Relaxed structures: In0.3125Ga0.6875N/In0.125Al0.875N on ZnO(10−10)

Each layer is strained to the substrate's lattice, and an alloy is one quasirandom cell.

Bulk In0.3125Ga0.6875N, strained in its (10-10) plane (11 Ga, 5 In and 16 N atoms), relaxed in r2SCAN+rVV10:
32
Lattice="10.428 0 0 0 6.456 0 0 -3.228 5.8088" pbc="T T T"
N 5.852 1.73 0.895
In 3.91 4.801 0.947
N 6.011 4.754 0.883
Ga 3.929 1.641 0.98
Ga 9.082 1.634 0.96
N 0.565 1.714 0.989
N 0.589 4.739 1.004
Ga 9.081 4.814 0.967
N 8.628 0 1.946
Ga 6.537 3.227 1.923
N 8.459 3.217 1.949
In 1.26 0.013 1.976
In 6.513 0.028 1.957
N 3.406 0.09 2.026
N 3.194 3.126 2.028
Ga 1.236 3.211 1.954
N 0.515 3.245 3.718
Ga 3.97 3.218 3.837
N 5.925 3.231 3.831
Ga 9.032 3.237 3.844
N 0.491 -0.021 3.882
Ga 3.979 0.005 3.889
Ga 9.037 -0.012 3.888
N 5.904 0.008 3.98
N 3.358 1.623 4.724
In 1.243 1.635 4.831
Ga 6.545 1.622 4.84
In 1.307 -1.638 4.852
N 3.436 -1.628 4.857
Ga 6.493 -1.612 4.859
N 8.444 -1.628 4.87
N 8.49 1.625 4.855

Bulk In0.125Al0.875N, strained in its (10-10) plane (In0.125Al0.875N), relaxed in r2SCAN+rVV10:
{"group": "Cm", "cell": {"a": 10.761, "b": 6.456, "c": 10.428, "beta": 90.0}, "sites": [["Al", "2a", 0.1647, 0, 0.6289], ["Al", "2a", 0.165, 0.5, 0.1298], ["Al", "2a", 0.1671, 0, 0.1258], ["Al", "2a", 0.3337, 0, 0.3761], ["Al", "2a", 0.3344, 0, 0.8777], ["Al", "2a", 0.3365, 0.5, 0.3707], ["Al", "4b", 0.0823, 0.25, 0.8818], ["Al", "4b", 0.0839, 0.2465, 0.3697], ["Al", "4b", 0.4168, 0.2463, 0.1289], ["Al", "4b", 0.4175, 0.2495, 0.6215], ["In", "2a", 0.1601, 0.5, 0.6183], ["In", "2a", 0.3367, 0.5, 0.8755], ["N", "2a", 0.1528, 0.5, 0.9445], ["N", "2a", 0.1649, 0.5, 0.4126], ["N", "2a", 0.165, 0, 0.4387], ["N", "2a", 0.1654, 0, 0.9394], ["N", "2a", 0.3341, 0, 0.1909], ["N", "2a", 0.3355, 0, 0.6864], ["N", "2a", 0.3365, 0.5, 0.1841], ["N", "2a", 0.3468, 0.5, 0.6708], ["N", "4b", 0.0774, 0.2307, 0.6963], ["N", "4b", 0.0852, 0.2466, 0.1861], ["N", "4b", 0.4168, 0.2487, 0.4341], ["N", "4b", 0.4202, 0.2286, 0.9466]]}

A superlattice of the two layers (28 Al, 22 Ga, 14 In and 64 N atoms), relaxed in r2SCAN:
128
Lattice="10.428 0 0 0 6.456 0 0 0 22.3789" pbc="T T T"
N 0.604 1.705 0.874
N 5.831 1.734 0.861
N 0.635 4.749 0.872
N 5.992 4.738 0.851
Ga 3.884 1.617 1.038
Ga 9.108 1.632 0.978
In 3.875 4.824 0.984
Ga 9.113 4.816 0.976
In 1.265 0.012 1.911
In 6.504 0.022 1.937
Ga 1.237 3.213 1.879
Ga 6.528 3.222 1.916
N 8.464 3.219 1.949
N 8.631 6.453 1.954
N 3.407 0.083 2.104
N 3.196 3.132 2.057
N 0.529 3.243 3.662
N 5.939 3.229 3.831
Ga 9.046 3.235 3.837
N 0.51 6.435 3.831
Ga 3.997 0.006 3.934
Ga 3.982 3.218 3.859
Ga 9.051 6.444 3.884
N 5.927 0.008 3.977
In 1.26 1.634 4.796
N 3.378 1.629 4.763
Ga 6.565 1.622 4.844
In 1.321 4.817 4.813
N 8.513 1.624 4.856
N 3.45 4.825 4.882
Ga 6.514 4.842 4.857
N 8.466 4.826 4.865
N 6.035 1.528 6.7
N 5.882 4.953 6.706
N 0.624 1.506 6.795
In 3.931 1.571 6.792
Ga 9.112 1.585 6.772
N 0.594 4.943 6.769
Ga 3.955 4.868 6.797
Ga 9.107 4.862 6.757
N 8.661 3.229 7.749
Ga 6.569 6.452 7.73
In 1.287 3.244 7.766
In 6.545 3.256 7.78
Ga 1.263 6.431 7.756
N 8.494 6.443 7.753
N 3.434 3.332 7.852
N 3.22 6.338 7.862
N 0.565 6.45 9.541
N 5.949 6.455 9.628
Ga 9.069 6.452 9.647
N 0.535 3.228 9.679
Ga 4.014 3.248 9.701
Ga 9.071 3.228 9.687
Ga 3.993 6.431 9.669
N 5.941 3.232 9.815
N 3.472 1.618 10.621
In 1.331 1.601 10.657
Ga 6.536 1.592 10.66
N 8.492 1.601 10.659
In 1.331 4.849 10.666
N 3.468 4.835 10.665
Ga 6.539 4.865 10.668
N 8.492 4.851 10.663
Al 3.996 1.643 12.44
N 5.91 1.613 12.549
Al 9.048 1.642 12.5
Al 3.999 4.816 12.461
Al 9.047 4.815 12.504
N 0.501 1.764 12.599
N 0.498 4.694 12.605
N 5.913 4.847 12.555
N 3.403 0.005 13.15
In 1.276 0.002 13.433
Al 6.57 0.003 13.39
N 8.492 0.002 13.368
N 3.263 3.228 13.357
Al 6.507 3.229 13.417
N 8.414 3.228 13.401
Al 1.261 3.229 13.468
In 3.951 0.003 15.199
N 6.096 0.003 15.223
Al 9.056 0.001 15.225
Al 3.857 3.23 15.207
N 5.834 3.23 15.224
Al 9.096 3.23 15.204
N 0.613 3.231 15.269
N 0.556 0.001 15.399
Al 1.212 1.617 16.139
Al 6.548 1.636 16.094
N 8.464 1.636 16.083
N 3.151 1.732 16.131
N 3.153 4.73 16.14
Al 1.213 4.844 16.142
Al 6.547 4.825 16.096
N 8.464 4.823 16.085
N 0.534 1.483 17.876
Al 3.924 1.613 17.859
N 5.876 1.607 17.887
Al 9.061 1.593 17.899
Al 3.922 4.853 17.875
N 5.875 4.856 17.891
Al 9.062 4.867 17.903
N 0.538 4.979 17.883
N 3.41 3.225 18.631
Al 6.536 3.229 18.746
Al 1.247 0.007 18.793
N 3.248 0.02 18.751
Al 6.479 0.004 18.791
N 8.409 0.004 18.793
In 1.276 3.228 18.784
N 8.484 3.228 18.766
N 0.588 0.013 20.599
Al 3.853 0.009 20.585
N 5.83 0.001 20.618
Al 9.088 0.008 20.593
N 6.099 3.23 20.579
Al 9.053 3.219 20.619
In 3.96 3.198 20.653
N 0.543 3.213 20.76
N 3.073 4.971 21.399
Al 1.211 1.599 21.51
Al 6.536 1.613 21.482
N 8.444 1.59 21.483
Al 6.581 4.848 21.46
Al 1.182 4.852 21.475
N 8.485 4.863 21.463
N 3.135 1.465 21.588
